Relaxed point defects in GeSi7 (P-43m)

Each is one defect in a periodic cell, named by the atoms that it adds and removes. Nearby atoms may have rearranged, and its site needn't be the most stable one. Unless it was free, the lattice is the bulk crystal's, which may come from another functional.

One Ge vacancy (Ge5Si42, charge +2), relaxed in r2SCAN:
47
Lattice="-5.4686 -5.4686 5.4686 -5.4686 5.4686 5.4686 -5.4686 0 -10.9371" pbc="T T T"
Si -8.204 0.044 -8.19
Si -6.84 1.392 -6.836
Si -8.194 -2.736 -5.51
Ge -5.462 -0.004 -5.455
Si -8.204 2.748 -5.431
Si -9.528 -4.063 -4.082
Si -12.315 -1.376 -4.088
Si -6.852 -1.395 -4.081
Si -9.541 1.365 -4.089
Si -10.961 -2.745 -2.753
Si -8.191 -0.01 -2.739
Si -2.718 -0.025 -2.718
Si -5.47 2.725 -2.728
Si -10.877 2.753 -2.748
Si -6.855 -4.078 -1.402
Si -14.955 -1.427 -1.442
Si -9.528 -1.399 -1.4
Si -4.108 -1.374 -1.386
Si -12.303 1.396 -1.404
Si -6.853 1.376 -1.376
Si -9.544 4.102 -1.371
Si -8.201 -2.755 -0.002
Ge -10.921 -0.007 -0.021
Ge -5.477 -0.002 0.016
Si -8.199 2.736 -0.002
Si -9.548 -4.079 1.396
Si -12.293 -1.376 1.38
Si -6.867 -1.4 1.393
Si -9.545 1.378 1.371
Si -4.095 1.397 1.401
Si -6.852 4.102 1.366
Si -1.466 -1.453 1.462
Si -5.432 -2.745 2.741
Si -13.68 -0.025 2.71
Si -8.207 -0.01 2.731
Si -10.933 2.724 2.723
Si -5.518 2.758 2.747
Si -6.875 -4.054 4.068
Si -9.546 -1.394 4.073
Si -4.084 -1.38 4.085
Si -6.854 1.363 4.082
Ge -10.937 -0.007 5.446
Si -8.196 2.746 5.42
Si -8.202 -2.734 5.503
Ge -5.465 0.011 5.466
Si -9.559 1.387 6.83
Si -8.197 0.045 8.189

One Ge vacancy (Ge5Si42, charge -2, atomic moments summing to 0.8 μB), loosely relaxed in r2SCAN:
47
Lattice="-5.4686 -5.4686 5.4686 -5.4686 5.4686 5.4686 -5.4686 0 -10.9371" pbc="T T T"
Si -6.86 1.383 -6.896
Si -8.207 -2.77 -5.482
Ge -5.464 0 -5.5
Si -8.202 2.77 -5.519
Si -9.62 -4.295 -4.328
Si -12.318 -1.392 -4.08
Si -6.855 -1.388 -4.117
Si -9.546 1.417 -4.115
Si -10.964 2.841 -2.855
Si -10.897 -2.835 -2.847
Si -8.213 -0.003 -2.754
Si -5.483 -2.741 -2.744
Si -13.668 -0.027 -2.694
Si -2.72 0.017 -2.676
Si -12.29 1.436 -1.455
Si -9.565 -1.429 -1.432
Si -4.097 -1.398 -1.38
Si -6.849 1.364 -1.375
Si -9.54 4.09 -1.431
Si -15.096 -1.145 -1.152
Si -8.201 -2.741 -0.003
Ge -10.941 -0.002 -0.048
Ge -5.461 -0.003 0.045
Si -8.199 2.743 -0.003
Si -1.309 -1.146 1.148
Si -9.542 -4.107 1.391
Si -12.305 -1.399 1.372
Si -6.834 -1.43 1.427
Si -9.549 1.364 1.369
Si -4.109 1.438 1.446
Si -6.858 4.09 1.425
Si -10.92 -2.739 2.739
Si -13.679 0.016 2.67
Si -8.187 -0.002 2.748
Si -2.733 -0.025 2.69
Si -5.503 -2.836 2.844
Si -5.437 2.838 2.849
Si -9.54 -1.39 4.111
Si -4.078 -1.395 4.073
Si -12.325 1.361 4.074
Si -6.854 1.418 4.111
Si -6.776 -4.302 4.329
Si -8.188 -2.769 5.476
Ge -10.934 -0.002 5.494
Ge -5.465 -0.005 5.464
Si -8.203 2.772 5.513
Si -9.54 1.383 6.892

One Ge vacancy (Ge5Si42, charge -4), loosely relaxed in r2SCAN:
47
Lattice="-5.4686 -5.4686 5.4686 -5.4686 5.4686 5.4686 -5.4686 0 -10.9371" pbc="T T T"
Si -8.108 -0.064 -8.295
Si -6.891 1.409 -6.878
Ge -5.488 0.006 -5.492
Si -8.289 2.797 -5.534
Si -8.295 -2.805 -5.425
Si -11.982 4.368 -4.397
Si -9.835 -4.326 -4.328
Si -12.351 -1.378 -4.053
Si -6.87 -1.41 -4.112
Si -9.564 1.405 -4.092
Si -4.069 1.353 -4.072
Si -10.904 -2.79 -2.798
Si -11.007 2.79 -2.809
Si -5.465 -2.728 -2.727
Si -8.213 -0.009 -2.745
Si -2.645 0.062 -2.666
Si -9.58 -1.401 -1.395
Si -4.026 -1.387 -1.385
Si -12.357 1.408 -1.412
Si -6.844 1.368 -1.381
Si -9.564 4.077 -1.425
Si -8.2 -2.736 0
Ge -10.974 0.001 -0.015
Ge -5.429 -0.001 0.01
Si -8.203 2.746 -0.003
Si -12.374 -1.387 1.377
Si -6.816 -1.402 1.395
Si -9.555 1.368 1.377
Si -4.043 1.407 1.404
Si -6.838 4.075 1.417
Si -10.937 -2.729 2.723
Si -8.187 -0.011 2.74
Si -13.753 0.064 2.66
Si -5.495 -2.797 2.799
Si -5.397 2.786 2.799
Si -4.046 -1.378 4.046
Si -9.529 -1.413 4.108
Si -12.33 1.352 4.07
Si -6.836 1.404 4.086
Si -6.564 -4.338 4.337
Si -4.406 4.349 4.375
Si -8.106 -2.806 5.421
Ge -10.913 0.004 5.487
Ge -5.466 -0.025 5.466
Si -8.109 2.8 5.527
Si -9.506 1.412 6.87
Si -8.292 -0.064 8.288

One Ge vacancy (Ge5Si42, charge +1, atomic moments summing to 0.4 μB), loosely relaxed in r2SCAN:
47
Lattice="-5.4686 -5.4686 5.4686 -5.4686 5.4686 5.4686 -5.4686 0 -10.9371" pbc="T T T"
Si -6.844 1.388 -6.851
Si -8.184 -2.745 -5.526
Ge -10.936 0.014 -5.468
Ge -5.458 -0.009 -5.468
Si -8.188 2.76 -5.461
Si -9.532 -4.16 -4.193
Si -12.301 -1.385 -4.091
Si -6.859 -1.396 -4.095
Si -9.538 1.392 -4.105
Si -10.936 -2.802 -2.804
Si -13.635 0.027 -2.756
Si -10.902 2.804 -2.805
Si -8.199 -0.005 -2.748
Si -2.732 -0.038 -2.706
Si -5.458 2.718 -2.723
Si -6.859 -4.09 -1.408
Si -9.533 -1.425 -1.426
Si -4.122 -1.39 -1.379
Si -12.281 1.418 -1.443
Si -6.849 1.364 -1.368
Si -9.54 4.095 -1.39
Si -14.966 -1.27 -1.327
Ge -10.925 -0.01 -0.05
Si -8.2 -2.757 -0.004
Ge -5.474 -0.004 0.044
Si -8.199 2.731 -0.002
Si -9.543 -4.09 1.399
Si -12.276 -1.393 1.374
Si -6.864 -1.42 1.417
Si -1.458 -1.319 1.37
Si -9.549 1.365 1.362
Si -4.12 1.425 1.444
Si -6.853 4.093 1.385
Si -13.667 -0.037 2.692
Si -8.2 -0.002 2.741
Si -10.943 2.718 2.718
Si -5.448 -2.789 2.783
Si -2.765 0.033 2.757
Si -5.489 2.819 2.814
Si -9.54 -1.396 4.085
Si -4.096 -1.384 4.092
Si -6.856 1.393 4.098
Si -6.879 -4.126 4.154
Si -8.216 -2.739 5.52
Ge -10.94 -0.012 5.457
Si -8.215 2.753 5.453
Si -9.554 1.378 6.846

One Ge vacancy (Ge5Si42, charge -1, atomic moments summing to 0.4 μB), loosely relaxed in r2SCAN:
47
Lattice="-5.4686 -5.4686 5.4686 -5.4686 5.4686 5.4686 -5.4686 0 -10.9371" pbc="T T T"
Si -6.873 1.403 -6.884
Si -8.212 -2.805 -5.498
Ge -5.49 -0.004 -5.491
Si -8.203 2.818 -5.506
Si -9.57 -4.392 -4.321
Si -12.29 -1.422 -4.095
Si -6.876 -1.411 -4.119
Si -9.544 1.434 -4.127
Si -4.086 1.363 -4.083
Si -10.884 -2.888 -2.874
Si -10.943 2.909 -2.899
Si -8.21 0.005 -2.765
Si -13.616 -0.001 -2.74
Si -2.761 -0.019 -2.708
Si -9.547 -1.452 -1.462
Si -12.262 1.468 -1.494
Si -4.132 -1.389 -1.381
Si -6.852 1.358 -1.368
Si -9.542 4.104 -1.416
Si -15.042 -1.044 -1.172
Ge -10.92 0.003 -0.084
Si -8.2 -2.751 -0.002
Si -8.201 2.739 -0.004
Ge -5.482 -0.006 0.079
Si -1.376 -1.036 1.155
Si -12.271 -1.388 1.372
Si -9.545 1.359 1.365
Si -6.856 4.102 1.406
Si -6.849 -1.462 1.466
Si -4.142 1.463 1.481
Si -10.915 -2.745 2.741
Si -13.638 -0.013 2.703
Si -2.784 0.007 2.735
Si -10.955 2.72 2.721
Si -8.189 0.003 2.76
Si -5.509 -2.903 2.88
Si -5.458 2.898 2.881
Si -9.519 -1.415 4.114
Si -4.104 -1.426 4.09
Si -12.311 1.363 4.08
Si -6.853 1.431 4.119
Si -6.831 -4.418 4.339
Si -8.183 -2.808 5.496
Ge -10.906 -0.004 5.485
Ge -5.464 0.004 5.465
Si -8.201 2.815 5.494
Si -9.522 1.398 6.883

One Ge vacancy (Ge5Si42, charge -3, atomic moments summing to 0.4 μB), loosely relaxed in r2SCAN:
47
Lattice="-5.4686 -5.4686 5.4686 -5.4686 5.4686 5.4686 -5.4686 0 -10.9371" pbc="T T T"
Si -6.841 1.38 -6.902
Si -9.759 4.254 -6.552
Si -8.23 -2.736 -5.469
Ge -5.442 0.005 -5.488
Si -8.221 2.738 -5.533
Si -9.767 -4.216 -4.411
Si -6.844 -1.382 -4.111
Si -9.549 1.396 -4.102
Si -12.351 -1.356 -4.043
Si -10.901 -2.779 -2.824
Si -10.989 2.796 -2.841
Si -8.207 -0.006 -2.743
Si -13.75 -0.054 -2.638
Si -2.639 0.042 -2.612
Si -6.884 -4.112 -1.425
Si -9.566 -1.408 -1.403
Si -4.057 -1.403 -1.375
Si -12.338 1.422 -1.43
Si -6.845 1.367 -1.37
Si -9.555 4.083 -1.447
Si -8.197 -2.743 0.002
Ge -10.964 0.002 -0.034
Ge -5.437 -0.007 0.027
Si -8.203 2.752 -0.005
Si -9.512 -4.111 1.426
Si -12.347 -1.397 1.361
Si -6.825 -1.417 1.411
Si -9.554 1.367 1.366
Si -4.064 1.414 1.417
Si -6.849 4.077 1.438
Si -2.652 -0.052 2.632
Si -13.762 0.051 2.607
Si -10.936 -2.732 2.733
Si -8.194 -0.012 2.738
Si -10.938 2.734 2.73
Si -5.493 -2.799 2.837
Si -5.413 2.781 2.819
Si -4.045 -1.358 4.038
Si -9.553 -1.388 4.108
Si -6.85 1.393 4.091
Si -6.622 -4.258 4.442
Si -8.163 -2.745 5.468
Ge -10.958 0.002 5.486
Ge -5.467 -0.019 5.465
Si -8.182 2.737 5.517
Si -6.651 4.276 6.517
Si -9.553 1.38 6.896

One Si vacancy (Ge6Si41, charge +2), relaxed in r2SCAN:
47
Lattice="-5.4686 -5.4686 5.4686 -5.4686 5.4686 5.4686 -5.4686 0 -10.9371" pbc="T T T"
Si -6.846 -1.378 -9.527
Si -6.866 1.33 -6.832
Si -8.055 -2.602 -5.63
Ge -5.444 -0.004 -5.462
Si -8.205 2.724 -5.467
Ge -10.897 -5.452 -5.417
Si -9.556 1.364 -4.094
Si -6.843 -1.39 -4.048
Si -8.197 0.009 -2.738
Si -2.714 -0.015 -2.707
Si -10.933 2.729 -2.749
Si -5.468 2.73 -2.724
Si -11.059 -2.655 -2.638
Si -6.877 -4.075 -1.414
Si -14.996 -1.369 -1.359
Si -9.507 -1.409 -1.398
Si -4.086 -1.381 -1.377
Si -12.302 1.331 -1.415
Si -6.843 1.382 -1.382
Si -9.582 4.072 -1.387
Si -8.199 -2.755 0.006
Ge -10.931 -0.018 -0.014
Ge -5.473 -0.004 0.004
Si -8.179 2.739 -0.006
Si -12.309 -1.403 1.349
Si -9.538 -4.09 1.407
Si -6.853 -1.388 1.377
Si -9.541 1.376 1.368
Si -4.098 1.391 1.389
Si -6.847 4.101 1.384
Si -5.483 -2.754 2.719
Si -8.198 -0.003 2.727
Si -2.742 -0.008 2.733
Si -10.92 2.717 2.733
Si -13.644 -0.071 2.752
Si -5.484 2.752 2.751
Si -6.821 -4.074 4.124
Si -9.554 -1.379 4.076
Si -4.145 -1.385 4.072
Si -6.857 1.388 4.084
Ge -10.945 -0.012 5.449
Si -8.224 -2.742 5.46
Ge -5.483 0.01 5.465
Si -8.192 2.745 5.459
Si -6.865 -1.387 6.81
Si -9.564 1.39 6.83
Si -8.224 -0.004 8.184

One Si vacancy (Ge6Si41, charge -2, atomic moments summing to 0.9 μB), loosely relaxed in r2SCAN:
47
Lattice="-5.4686 -5.4686 5.4686 -5.4686 5.4686 5.4686 -5.4686 0 -10.9371" pbc="T T T"
Si -6.833 -1.351 -9.561
Si -8.227 -0.047 -8.165
Si -6.866 1.396 -6.884
Si -9.522 -1.469 -6.769
Ge -10.939 -0.036 -5.451
Ge -5.468 -0.003 -5.516
Si -8.208 2.745 -5.479
Si -8.239 -2.912 -5.32
Ge -10.835 -5.206 -5.176
Si -12.341 -1.398 -4.051
Si -6.842 -1.415 -4.145
Si -9.551 1.382 -4.093
Si -10.929 -2.91 -2.915
Si -8.198 -0.043 -2.767
Si -13.672 0.007 -2.692
Si -2.717 0.012 -2.725
Si -10.931 2.744 -2.738
Si -9.585 -1.484 -1.491
Si -9.508 4.156 -1.477
Si -4.076 -1.383 -1.387
Si -12.307 1.41 -1.361
Si -6.86 1.373 -1.407
Si -15.073 -1.273 -1.265
Ge -10.918 -0.055 -0.062
Si -8.191 -2.745 -0.044
Ge -5.468 0.015 0.003
Si -8.212 2.756 -0.035
Si -9.556 1.368 1.344
Si -9.54 -4.097 1.354
Si -12.316 -1.376 1.376
Si -6.846 -1.393 1.375
Si -4.084 1.393 1.417
Si -6.848 4.084 1.38
Si -13.698 0.13 2.549
Si -10.931 -2.744 2.706
Si -8.196 0.007 2.725
Si -10.931 2.737 2.72
Si -5.483 -2.743 2.772
Si -5.458 2.781 2.783
Si -12.325 1.351 4.034
Si -6.833 -4.115 4.145
Si -9.567 -1.381 4.08
Si -6.839 1.381 4.103
Si -8.214 -2.724 5.464
Ge -10.94 0.015 5.463
Si -8.197 2.743 5.49
Si -9.553 1.389 6.875

One Si vacancy (Ge6Si41, charge -4), loosely relaxed in r2SCAN:
47
Lattice="-5.4686 -5.4686 5.4686 -5.4686 5.4686 5.4686 -5.4686 0 -10.9371" pbc="T T T"
Si -8.166 -0.015 -8.194
Si -6.773 1.443 -6.925
Si -9.488 -1.42 -6.814
Ge -10.927 -0.023 -5.472
Ge -5.499 -0.028 -5.492
Si -8.18 2.723 -5.499
Si -8.462 -2.944 -5.266
Ge -10.593 -5.169 -5.157
Si -6.931 -1.446 -4.161
Si -9.554 1.396 -4.094
Si -12.216 4.162 -4.142
Si -12.259 -1.424 -4.028
Si -10.722 -2.935 -2.973
Si -5.515 -2.742 -2.751
Si -13.652 -0.015 -2.719
Si -8.221 -0.032 -2.744
Si -2.707 0.025 -2.714
Si -10.963 2.722 -2.716
Si -9.636 -1.436 -1.445
Si -4.088 -1.395 -1.396
Si -6.86 1.37 -1.392
Si -9.519 4.116 -1.436
Si -15.061 -1.317 -1.306
Si -12.397 1.446 -1.321
Si -8.222 -2.738 -0.04
Ge -10.979 -0.024 -0.023
Ge -5.459 0.006 0.002
Si -8.223 2.739 -0.007
Si -9.564 -4.103 1.371
Si -6.852 -1.399 1.37
Si -12.39 -1.347 1.426
Si -9.578 1.37 1.365
Si -4.056 1.39 1.395
Si -6.843 4.08 1.385
Si -13.888 0.137 2.534
Si -10.951 -2.727 2.713
Si -8.208 0.002 2.725
Si -5.466 -2.731 2.758
Si -5.435 2.759 2.755
Si -12.403 1.31 4.008
Si -9.548 -1.395 4.092
Si -6.842 1.385 4.085
Si -6.761 -4.148 4.163
Ge -10.949 0.022 5.445
Si -8.156 -2.735 5.467
Si -8.172 2.764 5.488
Si -9.536 1.388 6.859

One Si vacancy (Ge6Si41, charge +1, atomic moments summing to 0.4 μB), loosely relaxed in r2SCAN:
47
Lattice="-5.4686 -5.4686 5.4686 -5.4686 5.4686 5.4686 -5.4686 0 -10.9371" pbc="T T T"
Si -6.857 -1.361 -9.508
Si -8.236 -0.023 -8.165
Si -6.888 1.353 -6.834
Si -8.096 -2.742 -5.533
Ge -5.459 0.004 -5.47
Si -8.221 2.735 -5.47
Ge -10.909 -5.331 -5.3
Si -6.836 -1.397 -4.083
Si -9.553 1.364 -4.097
Si -11.023 -2.844 -2.801
Si -8.202 -0.02 -2.752
Si -10.922 2.732 -2.755
Si -2.712 -0.003 -2.705
Si -5.468 2.728 -2.734
Si -9.546 -1.48 -1.479
Si -6.846 -4.049 -1.408
Si -4.079 -1.373 -1.373
Si -12.282 1.347 -1.426
Si -6.851 1.372 -1.394
Si -9.575 4.105 -1.412
Si -15.025 -1.298 -1.3
Ge -10.906 -0.048 -0.07
Si -8.205 -2.741 -0.013
Ge -5.472 0.011 0.015
Si -8.181 2.751 -0.023
Si -12.285 -1.406 1.325
Si -9.548 1.369 1.339
Si -9.534 -4.087 1.392
Si -6.855 -1.383 1.376
Si -4.098 1.4 1.417
Si -6.847 4.102 1.386
Si -5.485 -2.743 2.733
Si -13.585 -0.052 2.734
Si -8.201 0.011 2.718
Si -10.905 2.737 2.719
Si -5.48 2.781 2.782
Si -6.842 -4.054 4.132
Si -9.561 -1.371 4.07
Si -4.123 -1.428 4.122
Si -6.853 1.387 4.094
Si -8.243 -2.722 5.466
Ge -10.942 -0.004 5.452
Ge -5.487 -0.009 5.477
Si -8.186 2.754 5.472
Si -6.876 -1.398 6.834
Si -9.561 1.397 6.842
Si -8.217 -0.005 8.197

One Si vacancy (Ge6Si41, charge -1, atomic moments summing to 1.3 μB), relaxed in r2SCAN:
47
Lattice="-5.4686 -5.4686 5.4686 -5.4686 5.4686 5.4686 -5.4686 0 -10.9371" pbc="T T T"
Si -6.844 1.377 -6.875
Si -8.251 -2.77 -5.471
Ge -5.471 -0.011 -5.482
Si -8.202 2.724 -5.488
Ge -10.733 -5.278 -5.269
Si -12.32 -1.392 -4.081
Si -6.877 -1.409 -4.113
Si -9.556 1.38 -4.094
Si -12.26 4.134 -4.113
Si -10.929 -2.783 -2.793
Si -5.464 2.724 -2.753
Si -5.485 -2.738 -2.739
Si -8.209 -0.017 -2.746
Si -2.703 0.001 -2.713
Si -10.952 2.726 -2.74
Si -6.884 -4.113 -1.419
Si -9.575 -1.412 -1.418
Si -4.084 -1.386 -1.387
Si -12.339 1.383 -1.382
Si -6.855 1.379 -1.395
Si -9.557 4.075 -1.397
Si -15.043 -1.333 -1.326
Si -8.21 -2.742 -0.023
Ge -10.951 -0.016 -0.015
Ge -5.469 0.005 -0.001
Si -8.21 2.726 0.002
Si -9.537 -4.106 1.378
Si -12.332 -1.395 1.376
Si -6.857 -1.39 1.372
Si -9.564 1.368 1.383
Si -4.075 1.395 1.382
Si -6.845 4.082 1.38
Si -5.486 -2.737 2.743
Si -13.714 -0.019 2.689
Si -8.202 -0.002 2.737
Si -2.725 -0.015 2.722
Si -5.454 2.757 2.752
Si -6.79 -4.121 4.144
Si -9.559 -1.391 4.083
Si -4.085 -1.39 4.081
Si -6.847 1.394 4.087
Si -8.189 -2.735 5.452
Ge -10.94 0.007 5.459
Ge -5.474 -0.01 5.464
Si -8.184 2.756 5.479
Si -9.554 1.396 6.856
Si -8.212 -0.009 8.206

One Si vacancy (Ge6Si41, charge -3, atomic moments summing to 0.4 μB), relaxed in r2SCAN:
47
Lattice="-5.4686 -5.4686 5.4686 -5.4686 5.4686 5.4686 -5.4686 0 -10.9371" pbc="T T T"
Si -8.188 -0.032 -8.185
Si -6.786 1.431 -6.95
Si -9.506 -1.422 -6.783
Si -9.592 4.137 -6.755
Ge -10.943 -0.016 -5.459
Ge -5.457 0.004 -5.526
Si -8.172 2.705 -5.508
Si -8.353 -2.858 -5.239
Ge -10.708 -5.292 -5.12
Si -6.858 -1.382 -4.152
Si -9.553 1.394 -4.093
Si -12.29 4.089 -4.108
Si -12.319 -1.372 -4.026
Si -10.8 -2.86 -2.999
Si -5.49 -2.724 -2.754
Si -8.202 -0.019 -2.752
Si -13.69 0.011 -2.687
Si -2.693 0.02 -2.703
Si -10.972 2.706 -2.709
Si -9.613 -1.431 -1.471
Si -9.522 4.114 -1.469
Si -4.083 -1.387 -1.388
Si -6.855 1.379 -1.394
Si -12.383 1.432 -1.3
Si -8.205 -2.733 -0.06
Ge -10.952 -0.034 -0.031
Ge -5.461 0.011 0.006
Si -8.219 2.747 -0.02
Si -9.524 -4.1 1.359
Si -12.331 -1.4 1.388
Si -6.849 -1.398 1.373
Si -9.57 1.376 1.36
Si -4.061 1.39 1.401
Si -6.849 4.081 1.382
Si -13.809 0.076 2.478
Si -10.921 -2.751 2.711
Si -8.204 0.005 2.725
Si -5.479 -2.731 2.785
Si -5.446 2.761 2.757
Si -12.39 1.327 3.979
Si -9.556 -1.388 4.085
Si -6.842 1.388 4.089
Si -6.772 -4.138 4.199
Ge -10.968 0.019 5.44
Si -8.179 -2.715 5.478
Si -8.21 2.73 5.486
Si -9.577 1.386 6.871

One interstitial Ge atom (Ge7Si42, charge +2), relaxed in r2SCAN:
49
Lattice="-5.4686 -5.4686 5.4686 -5.4686 5.4686 5.4686 -5.4686 0 -10.9371" pbc="T T T"
Si -8.199 0.012 -8.193
Si -6.827 1.364 -6.85
Si -8.19 -2.654 -5.459
Ge -10.932 0.017 -5.464
Ge -5.448 0.014 -5.456
Si -8.19 2.685 -5.46
Si -6.815 -1.355 -4.061
Si -9.547 1.364 -4.073
Si -9.616 -3.995 -4.014
Si -10.861 2.817 -2.781
Si -5.443 -2.706 -2.716
Si -10.987 -2.65 -2.667
Si -8.18 0.013 -2.724
Si -2.713 -0.004 -2.724
Si -5.386 2.667 -2.656
Si -6.804 -4.047 -1.358
Si -9.51 -1.383 -1.373
Si -4.067 -1.365 -1.37
Si -6.838 1.372 -1.353
Si -12.231 1.474 -1.438
Si -9.528 4.107 -1.357
Si -8.182 -2.731 0.023
Ge -13.664 -0.008 0.017
Ge -10.838 0.023 0.019
Ge -5.456 -0.01 0.009
Ge -0.08 0.022 -0.004
Si -8.179 2.739 0.006
Si -9.52 -4.097 1.389
Si -6.842 -1.364 1.39
Si -1.401 -1.381 1.391
Si -9.521 1.426 1.425
Si -4.073 1.368 1.373
Si -6.842 4.097 1.377
Si -12.223 -1.442 1.465
Si -5.467 -2.706 2.735
Si -8.199 -0.003 2.743
Si -5.524 2.666 2.674
Si -13.647 0.034 2.804
Si -4.153 4.027 4.02
Si -6.861 -4.038 4.061
Si -9.534 -1.372 4.11
Si -4.096 -1.354 4.081
Si -6.86 1.375 4.098
Si -8.2 -2.728 5.486
Ge -10.923 0.002 5.478
Si -8.198 2.738 5.467
Si -6.846 -1.36 6.846
Si -9.572 1.419 6.846
Si -8.2 0.034 8.159

One interstitial Ge atom (Ge7Si42, charge +4), relaxed in r2SCAN:
49
Lattice="-5.4686 -5.4686 5.4686 -5.4686 5.4686 5.4686 -5.4686 0 -10.9371" pbc="T T T"
Si -7.079 -1.607 -9.324
Si -6.803 1.339 -6.866
Si -9.582 -1.395 -6.807
Si -8.087 -2.657 -5.506
Ge -5.437 -0.016 -5.47
Si -8.108 2.669 -5.438
Si -6.794 -1.337 -4.054
Si -9.533 1.369 -4.102
Si -9.301 -3.861 -3.887
Si -2.838 -0.043 -2.802
Si -13.582 0.064 -2.803
Si -10.971 -2.697 -2.713
Si -8.198 0.003 -2.735
Si -10.85 2.704 -2.7
Si -5.485 2.717 -2.731
Si -6.823 -4.041 -1.359
Si -9.536 -1.37 -1.386
Si -4.141 -1.38 -1.381
Si -12.251 1.374 -1.367
Si -6.862 1.384 -1.385
Si -9.527 4.092 -1.371
Si -8.207 -2.723 -0.004
Ge -15.191 -0.027 -0.012
Ge -10.899 -0.01 0.008
Ge -5.508 -0.009 -0.013
Ge -1.143 0.007 0.044
Si -8.203 2.712 -0.002
Si -9.584 -4.048 1.352
Si -12.268 -1.382 1.372
Si -6.878 -1.367 1.378
Si -9.55 1.385 1.379
Si -4.154 1.378 1.361
Si -6.88 4.096 1.364
Si -5.451 -2.7 2.709
Si -8.217 0.004 2.727
Si -10.929 2.721 2.723
Si -5.562 2.705 2.694
Si -13.575 -0.04 2.795
Si -2.824 0.06 2.791
Si -7.113 -3.881 3.897
Si -9.618 -1.338 4.046
Si -6.878 1.367 4.094
Si -8.297 2.677 5.426
Si -8.327 -2.649 5.499
Ge -10.97 -0.012 5.459
Ge -5.466 0.038 5.461
Si -6.828 -1.386 6.793
Si -9.604 1.349 6.861
Si -9.314 -1.614 9.305

One interstitial Ge atom (Ge7Si42, charge -2), loosely relaxed in r2SCAN:
49
Lattice="-5.4686 -5.4686 5.4686 -5.4686 5.4686 5.4686 -5.4686 0 -10.9371" pbc="T T T"
Si -9.521 -1.318 -6.881
Si -6.832 1.377 -6.858
Si -8.166 -2.662 -5.491
Ge -5.454 0 -5.511
Si -8.195 2.72 -5.467
Ge -10.015 4.88 -4.566
Si -6.82 -1.348 -4.094
Si -9.558 1.38 -4.081
Si -12.324 4.071 -4.057
Si -9.455 -3.888 -3.982
Si -2.774 0.079 -2.802
Si -10.971 -2.658 -2.699
Si -5.457 -2.716 -2.733
Si -8.205 0.015 -2.744
Si -13.691 0.059 -2.697
Si -10.941 2.699 -2.692
Si -4.049 -1.375 -1.42
Si -9.561 -1.341 -1.366
Si -6.852 1.402 -1.395
Si -9.533 4.08 -1.393
Si -6.806 -4.033 -1.332
Si -12.307 1.36 -1.322
Ge -5.465 -0.013 -0.064
Si -8.203 -2.697 -0.003
Si -8.205 2.728 -0.002
Ge -10.944 -0.016 0.059
Si -9.602 -4.035 1.325
Si -4.101 1.362 1.318
Si -12.35 -1.379 1.418
Si -6.847 -1.338 1.358
Si -9.558 1.403 1.39
Si -6.876 4.081 1.383
Si -10.948 -2.718 2.732
Si -5.437 -2.655 2.694
Si -8.207 0.016 2.739
Si -2.711 0.058 2.686
Si -5.473 2.7 2.691
Si -13.63 0.076 2.794
Si -6.943 -3.889 3.971
Si -9.584 -1.349 4.093
Si -6.854 1.38 4.079
Ge -6.387 4.878 4.55
Si -8.241 -2.665 5.486
Ge -10.956 0 5.505
Ge -5.469 0.002 5.463
Si -8.216 2.721 5.469
Si -6.883 -1.319 6.873
Si -9.576 1.375 6.852
Si -9.542 -1.394 9.512

One interstitial Ge atom (Ge7Si42, charge +3, atomic moments summing to 0.5 μB), loosely relaxed in r2SCAN:
49
Lattice="-5.4686 -5.4686 5.4686 -5.4686 5.4686 5.4686 -5.4686 0 -10.9371" pbc="T T T"
Si -6.804 1.324 -6.877
Si -9.585 -1.388 -6.809
Si -8.089 -2.645 -5.502
Ge -5.432 -0.007 -5.488
Si -8.11 2.657 -5.455
Si -6.789 -1.33 -4.067
Si -9.535 1.365 -4.106
Si -9.299 -3.858 -3.886
Si -13.585 0.043 -2.795
Si -2.836 -0.023 -2.799
Si -10.972 -2.701 -2.717
Si -8.195 0.005 -2.739
Si -10.854 2.718 -2.717
Si -5.482 2.726 -2.736
Si -9.545 -1.365 -1.387
Si -4.128 -1.38 -1.377
Si -12.256 1.382 -1.373
Si -6.86 1.387 -1.388
Si -9.521 4.095 -1.375
Si -6.819 -4.045 -1.343
Si -8.208 -2.716 -0.002
Ge -15.157 -0.019 -0.016
Ge -10.91 -0.004 0.011
Ge -5.507 -0.007 -0.016
Ge -1.091 -0.003 0.024
Si -8.207 2.717 -0.004
Si -9.588 -4.05 1.341
Si -12.285 -1.382 1.371
Si -6.87 -1.367 1.383
Si -9.554 1.389 1.382
Si -4.154 1.378 1.364
Si -6.893 4.097 1.367
Si -5.452 -2.708 2.717
Si -8.223 0.003 2.732
Si -10.932 2.729 2.73
Si -5.569 2.707 2.702
Si -13.575 -0.021 2.801
Si -2.826 0.038 2.782
Si -3.855 3.841 3.842
Si -7.104 -3.883 3.903
Si -9.623 -1.334 4.062
Si -6.883 1.362 4.101
Si -8.303 2.664 5.448
Si -8.325 -2.652 5.492
Ge -10.979 -0.009 5.481
Ge -5.471 0.027 5.464
Si -6.831 -1.388 6.797
Si -9.608 1.331 6.869
Si -7.079 3.862 7.064
